Relaxed crystal structures

NaSn5 (P-421m), relaxed in r2SCAN:
{"group": "P-42_1m", "cell": {"a": 6.341, "c": 8.967}, "sites": [["Na", "2c", 0, 0.5, 0.2139], ["Sn", "2a", 0, 0, 0], ["Sn", "4e", 0.1574, 0.6574, 0.8207], ["Sn", "4e", 0.2433, 0.7433, 0.5077]]}

NaSn5 (Pmmm), relaxed in r2SCAN:
{"group": "Pmmm", "cell": {"a": 5.452, "b": 9.563, "c": 3.089}, "sites": [["Na", "1c", 0, 0, 0.5], ["Sn", "2m", 0, 0.3265, 0], ["Sn", "2o", 0.5, 0.1617, 0], ["Sn", "1f", 0.5, 0.5, 0]]}

YInSn2 (P4/mmm), relaxed in r2SCAN:
{"group": "P4/mmm", "cell": {"a": 4.733, "c": 4.549}, "sites": [["Y", "1a", 0, 0, 0], ["In", "1c", 0.5, 0.5, 0], ["Sn", "2e", 0, 0.5, 0.5]]}

SrSn3 (P63/mmc), relaxed in r2SCAN:
{"group": "P6_3/mmc", "cell": {"a": 7.061, "c": 5.512}, "sites": [["Sr", "2c", "1/3", "2/3", 0.25], ["Sn", "6h", 0.854, 0.708, 0.25]]}

Y2GaSn3 (Amm2), relaxed in r2SCAN:
{"group": "Amm2", "cell": {"a": 4.25, "b": 4.372, "c": 16.371}, "sites": [["Y", "2a", 0, 0, 0.098], ["Y", "2b", 0.5, 0, 0.9019], ["Ga", "2a", 0, 0, 0.4422], ["Sn", "2b", 0.5, 0, 0.5497], ["Sn", "2a", 0, 0, 0.7494], ["Sn", "2b", 0.5, 0, 0.2533]]}

LaAlSn2 (Cmcm), relaxed in r2SCAN:
{"group": "Cmcm", "cell": {"a": 6.836, "b": 11.814, "c": 5.176}, "sites": [["La", "4c", 0, 0.3312, 0.25], ["Al", "4c", 0, 0.8626, 0.25], ["Sn", "8g", 0.2214, 0.0776, 0.25]]}

InSn (Pmmm), relaxed in r2SCAN:
{"group": "Pmmm", "cell": {"a": 3.224, "b": 5.557, "c": 3.032}, "sites": [["In", "1a", 0, 0, 0], ["Sn", "1f", 0.5, 0.5, 0]]}
